Relaxed point defects in Sr2Fe2OSe2F2 (I4/mmm)

Each is one defect in a periodic cell, named by the atoms that it adds and removes. Nearby atoms may have rearranged, and its site needn't be the most stable one. Unless it was free, the lattice is the bulk crystal's, which may come from another functional.

One interstitial F atom (F17Fe16O8Se16Sr16, net moment 1 μB), relaxed in r2SCAN with the lattice free:
73
Lattice="2.0221 -6.2048 9.4101 -6.0594 2.0565 9.4009 -12.1191 -12.4101 18.8171" pbc="T T T"
F 0 -2.064 4.64
Sr -2.02 -2.061 6.061
Se -4.029 -4.107 7.615
Se -4.106 -0.064 7.62
Se 0.01 -3.7 7.723
Fe -5.997 -4.2 9.444
Fe -1.96 -4.104 9.386
Fe -4.068 -2.084 9.475
O -6.07 -2.161 9.65
Se -3.986 -4.214 11.195
Sr -6.038 -2.088 12.585
Sr -6.031 -6.231 12.661
Sr -2.014 -6.185 12.721
F -6.041 -4.132 13.949
F -6.036 -8.337 14.017
F -1.994 -8.302 14.03
F -8.071 -2.063 14.032
F -8.058 -6.231 14.11
F -4.044 -6.221 14.144
F -4.033 -2.062 14.052
Sr -8.089 -8.354 15.391
Sr -4.006 -8.36 15.415
Sr -8.089 -4.116 15.406
Sr -4.022 -4.101 15.451
F -6.072 -4.238 16.589
Se -6.046 -10.411 17.05
Se -10.085 -10.296 17.022
Se -10.011 -6.266 17.032
Se -6.052 -6.789 17.101
Fe -6.053 -4.337 18.606
O -4.054 -4.136 18.639
O -8.048 -4.139 18.675
Fe -8.119 -10.403 18.849
Fe -12.066 -6.217 18.83
Fe -7.894 -6.196 18.794
Fe -4.204 -6.191 18.787
O -12.079 -4.183 18.796
Fe -10.044 -4.162 18.765
Fe -6.048 -8.488 18.897
Fe -10.051 -8.29 18.883
O -12.048 -8.226 19.002
O -8.049 -8.363 19.067
Se -10.132 -10.43 20.599
Se -6.057 -10.45 20.644
Se -10.005 -6.168 20.594
Se -6.045 -6.113 20.64
Sr -12.107 -8.321 21.985
Sr -8.081 -8.322 21.99
Sr -12.112 -12.381 22.147
Sr -8.087 -12.427 22.076
F -8.09 -14.504 23.43
F -14.133 -8.334 23.436
F -10.088 -8.333 23.445
F -10.081 -12.401 23.548
F -8.105 -10.355 23.457
F -12.114 -10.332 23.522
F -14.142 -12.391 23.562
Sr -10.085 -14.467 24.875
Sr -14.139 -10.338 24.947
Sr -10.082 -10.349 24.937
Se -12.105 -12.393 26.446
Fe -10.14 -16.512 28.197
Fe -14.174 -12.42 28.234
Fe -16.195 -10.363 28.167
O -14.159 -10.387 28.185
Fe -12.108 -10.374 28.176
Fe -12.108 -14.35 28.287
O -14.191 -14.43 28.408
Se -12.105 -16.647 29.978
Se -16.236 -12.358 29.993
Se -12.113 -12.385 30.034
Sr -14.137 -14.503 31.392
F -14.105 -16.532 32.889
